Relaxed point defects in Cu5Au6 (Immm)

Each is one defect in a periodic cell, named by the atoms that it adds and removes. Nearby atoms may have rearranged, and its site needn't be the most stable one. Unless it was free, the lattice is the bulk crystal's, which may come from another functional.

One Cu vacancy (Au48Cu39), relaxed in LDA:
87
Lattice="-7.8786 6.877 0 15.7572 0 0 0 0 -11.7664" pbc="T T T"
Au -1.954 1.891 -11.755
Au 1.954 1.891 -11.755
Au 5.926 1.918 -11.76
Au 9.831 1.918 -11.76
Au -1.952 4.959 -11.76
Au 1.952 4.959 -11.76
Au 5.924 4.986 -11.755
Au 9.833 4.986 -11.755
Cu 3.966 0 -11.739
Cu 11.791 0 -11.739
Cu 2.084 0 -9.934
Cu 5.877 0 -9.907
Cu 9.88 0 -9.907
Cu 13.674 0 -9.934
Au 0 1.588 -9.765
Au 7.879 1.752 -9.839
Au 3.958 1.87 -9.848
Au 11.799 1.87 -9.848
Au -3.921 5.007 -9.848
Au 3.921 5.007 -9.848
Au 0 5.125 -9.839
Au 7.879 5.289 -9.765
Cu -1.885 3.383 -9.647
Cu 1.885 3.383 -9.647
Cu 5.994 3.494 -9.647
Cu 9.764 3.494 -9.647
Cu 3.986 0 -8.026
Cu 11.771 0 -8.026
Cu 7.879 0 -7.934
Au 1.939 1.535 -7.792
Au 13.818 1.535 -7.792
Au 5.923 1.672 -7.807
Au 9.834 1.672 -7.807
Cu 0 3.372 -7.768
Cu 7.879 3.505 -7.768
Au -1.956 5.205 -7.807
Au 1.956 5.205 -7.807
Au -5.94 5.342 -7.792
Au 5.94 5.342 -7.792
Cu -3.939 3.438 -7.723
Cu 3.939 3.438 -7.723
Au 0 1.48 -5.905
Au 3.946 1.53 -5.901
Au 11.811 1.53 -5.901
Au 7.879 1.583 -5.888
Cu -1.967 3.402 -5.907
Cu 1.967 3.402 -5.907
Cu 5.912 3.475 -5.907
Cu 9.845 3.475 -5.907
Au -3.932 5.347 -5.901
Au 0 5.294 -5.888
Au 3.932 5.347 -5.901
Au 7.879 5.397 -5.905
Au 1.978 1.633 -3.976
Au 13.779 1.633 -3.976
Au 5.911 1.664 -3.975
Au 9.846 1.664 -3.975
Cu -3.939 3.438 -4.027
Cu 0 3.409 -4.044
Cu 3.939 3.438 -4.027
Cu 7.879 3.468 -4.044
Au -5.901 5.244 -3.976
Au -1.967 5.213 -3.975
Au 1.967 5.213 -3.975
Au 5.901 5.244 -3.976
Cu 0 0 -3.777
Cu 3.958 0 -3.796
Cu 7.879 0 -3.811
Cu 11.799 0 -3.796
Cu -1.986 3.428 -2.093
Cu 1.986 3.428 -2.093
Cu 5.893 3.449 -2.093
Cu 9.865 3.449 -2.093
Cu 1.965 0 -1.861
Cu 5.923 0 -1.863
Cu 9.834 0 -1.863
Cu 13.792 0 -1.861
Au 0 1.812 -1.927
Au 3.945 1.778 -1.908
Au 7.879 1.81 -1.935
Au 11.812 1.778 -1.908
Au -3.933 5.099 -1.908
Au 0 5.067 -1.935
Au 3.933 5.099 -1.908
Au 7.879 5.065 -1.927
Cu 0 0 -0.048
Cu 7.879 0 -0.028

One Au vacancy (Au47Cu40), relaxed in LDA:
87
Lattice="-7.8786 6.877 0 15.7572 0 0 0 0 -11.7664" pbc="T T T"
Au 5.918 1.918 -11.757
Au -1.966 4.977 -11.751
Au 5.922 4.973 -11.756
Au 9.851 5.031 -11.764
Cu 0.005 6.859 -11.752
Cu 3.963 6.857 -11.751
Cu 3.915 0.049 -11.74
Cu 0.009 0.057 -11.703
Au -1.893 1.92 -11.711
Au 1.847 1.999 -11.661
Au 1.978 4.943 -11.747
Cu 5.896 0.019 -9.937
Cu 13.825 0.013 -9.928
Cu 1.929 0.08 -9.887
Au 11.834 1.79 -9.857
Au 3.888 1.925 -9.89
Au 0.043 5.005 -9.869
Au 3.92 4.993 -9.863
Cu 1.989 6.835 -9.882
Cu -0.018 1.822 -9.817
Au 7.896 1.774 -9.847
Au -3.94 5.101 -9.85
Au 7.894 5.097 -9.846
Cu 9.859 3.437 -9.728
Cu -1.94 3.426 -9.633
Cu 5.948 3.435 -9.628
Cu 0.087 0.066 -8.04
Cu 3.835 0.076 -8.033
Au 1.919 1.885 -7.975
Cu 0.091 6.836 -7.997
Cu 3.867 6.838 -8.01
Au 1.973 5.034 -7.898
Au 5.92 1.569 -7.806
Au 13.797 1.578 -7.833
Au 9.861 1.7 -7.817
Cu -0.121 3.435 -7.784
Au -5.903 5.191 -7.824
Au -1.988 5.323 -7.818
Au 5.928 5.309 -7.806
Cu -3.891 3.446 -7.746
Cu 4.04 3.435 -7.726
Cu 7.847 3.438 -7.749
Au 3.903 1.545 -5.913
Au 7.901 1.537 -5.898
Au 11.819 1.528 -5.9
Au 0.028 1.563 -5.921
Cu -1.99 3.448 -5.927
Cu 1.978 3.432 -5.865
Cu 5.927 3.442 -5.919
Cu 9.862 3.452 -5.86
Au 0.018 5.315 -5.91
Au 3.924 5.339 -5.901
Au -3.954 5.384 -5.898
Au 7.902 5.36 -5.903
Au 1.969 1.647 -3.954
Au 9.858 1.646 -3.956
Au 5.913 1.665 -3.984
Au 13.789 1.672 -3.983
Cu 0.003 3.445 -4.024
Cu 3.94 3.436 -4.027
Cu 7.895 3.449 -4.022
Cu -3.944 3.452 -4.026
Au -1.974 5.229 -3.981
Au 1.974 5.238 -3.963
Au 5.917 5.225 -3.982
Au -5.904 5.259 -3.948
Cu -0.012 0.02 -3.818
Cu 3.953 0.031 -3.779
Cu 11.835 0.001 -3.789
Cu -0.005 6.874 -3.815
Cu -1.971 3.447 -2.08
Cu 1.954 3.442 -2.077
Cu 5.934 3.441 -2.098
Cu 9.851 3.446 -2.073
Cu 5.897 0.018 -1.862
Cu 13.785 0.01 -1.855
Au -0.007 1.794 -1.917
Au 3.923 1.828 -1.877
Au 7.887 1.775 -1.92
Au 11.84 1.795 -1.899
Au -3.936 5.109 -1.908
Au -0.004 5.099 -1.917
Au 3.95 5.07 -1.913
Au 7.886 5.126 -1.914
Cu 1.991 6.861 -1.858
Cu 1.976 0.052 -1.821
Au 9.859 1.855 -0.003
